Relaxed structures from a DFT study of the gas-phase reaction C6H5NH2 + Si(OCH3)(OSiH3)3 → Si(OH)(OSiH3)3 + C6H5NHCH3; second reactant: a molecular model of a methoxy group, surface modeled: silica

They can include metastable forms and fragments. Learned potentials proposed many of the starting structures.

A free molecule (6 C, 7 H and 1 N atoms, singlet), relaxed in ωB97X-D3(BJ):
14
pbc="F F F"
N 1.424 1.3 1.297
H 1.144 2.263 1.404
H 1.7 0.887 2.174
C 0.568 0.517 0.514
C 0.552 -0.88 0.653
H 1.19 -1.354 1.405
C -0.264 -1.66 -0.165
H -0.262 -2.747 -0.041
C -1.08 -1.069 -1.132
H -1.719 -1.684 -1.77
C -1.064 0.32 -1.272
H -1.695 0.802 -2.025
C -0.251 1.109 -0.46
H -0.242 2.197 -0.581

A free molecule (7 C, 9 H and 1 N atoms, singlet), relaxed in ωB97X-D3(BJ):
17
pbc="F F F"
C -1.376 -1.537 -1.669
H -1.408 -2.313 -0.88
H -2.296 -0.935 -1.592
H -1.39 -2.036 -2.649
N -0.203 -0.694 -1.589
H 0.588 -1.009 -2.126
C 0.133 -0.04 -0.409
C -0.781 0.106 0.648
H -1.783 -0.321 0.574
C -0.417 0.805 1.802
H -1.146 0.909 2.611
C 0.854 1.362 1.935
H 1.132 1.905 2.842
C 1.768 1.213 0.887
H 2.772 1.64 0.97
C 1.416 0.524 -0.269
H 2.137 0.419 -1.086

The products' complex (7 C, 19 H, 1 N, 4 O and 4 Si atoms, singlet), relaxed in ωB97X-D3(BJ):
35
pbc="F F F"
N -0.293 2.168 -1.331
H -0.756 3.053 -1.178
H 0.71 1.738 0.167
C -1.201 1.085 -1.262
C -2.289 1.171 -0.379
H -2.441 2.087 0.2
C -3.154 0.093 -0.222
H -3.995 0.176 0.474
C -2.948 -1.093 -0.933
H -3.622 -1.943 -0.799
C -1.87 -1.177 -1.812
H -1.695 -2.096 -2.377
C -1.002 -0.096 -1.986
H -0.166 -0.187 -2.68
C 0.668 2.218 -2.426
H 1.216 3.169 -2.369
H 1.401 1.404 -2.318
H 0.193 2.135 -3.42
O 1.237 1.34 0.894
Si 1.301 -0.275 0.995
O 2.363 -0.616 2.178
Si 3.283 0.306 3.178
H 4.226 1.15 2.402
H 4.054 -0.615 4.051
H 2.424 1.176 4.022
O 1.797 -0.934 -0.406
Si 1.671 -2.378 -1.169
H 1.482 -2.128 -2.622
H 0.524 -3.165 -0.653
H 2.924 -3.151 -0.979
O -0.128 -0.956 1.356
Si -1.226 -0.917 2.569
H -1.797 0.445 2.728
H -0.578 -1.311 3.849
H -2.312 -1.876 2.256

The reactants' complex (7 C, 19 H, 1 N, 4 O and 4 Si atoms, singlet), relaxed in ωB97X-D3(BJ):
35
pbc="F F F"
N 1.154 2.638 0.494
H 2.119 2.726 0.214
H 0.552 2.462 -0.3
C 0.945 1.768 1.562
C -0.333 1.226 1.798
H -1.15 1.481 1.119
C -0.556 0.393 2.893
H -1.559 -0.01 3.061
C 0.48 0.074 3.775
H 0.3 -0.581 4.631
C 1.748 0.61 3.544
H 2.573 0.374 4.223
C 1.982 1.446 2.453
H 2.981 1.86 2.283
C -1.911 1.658 -2.222
H -2.771 1.097 -1.817
H -2.071 2.729 -2.031
H -1.855 1.492 -3.31
O -0.701 1.268 -1.585
Si -0.128 -0.255 -1.698
O -1.112 -1.329 -0.981
Si -2.184 -1.659 0.214
H -2.877 -0.416 0.64
H -1.489 -2.272 1.369
H -3.185 -2.61 -0.329
O 1.326 -0.263 -1.007
Si 2.121 -1.198 0.094
H 3.381 -0.505 0.448
H 2.449 -2.503 -0.541
H 1.283 -1.436 1.289
O -0.042 -0.674 -3.264
Si -0.309 -2.085 -4.067
H 0.224 -1.933 -5.442
H -1.766 -2.369 -4.127
H 0.381 -3.207 -3.38
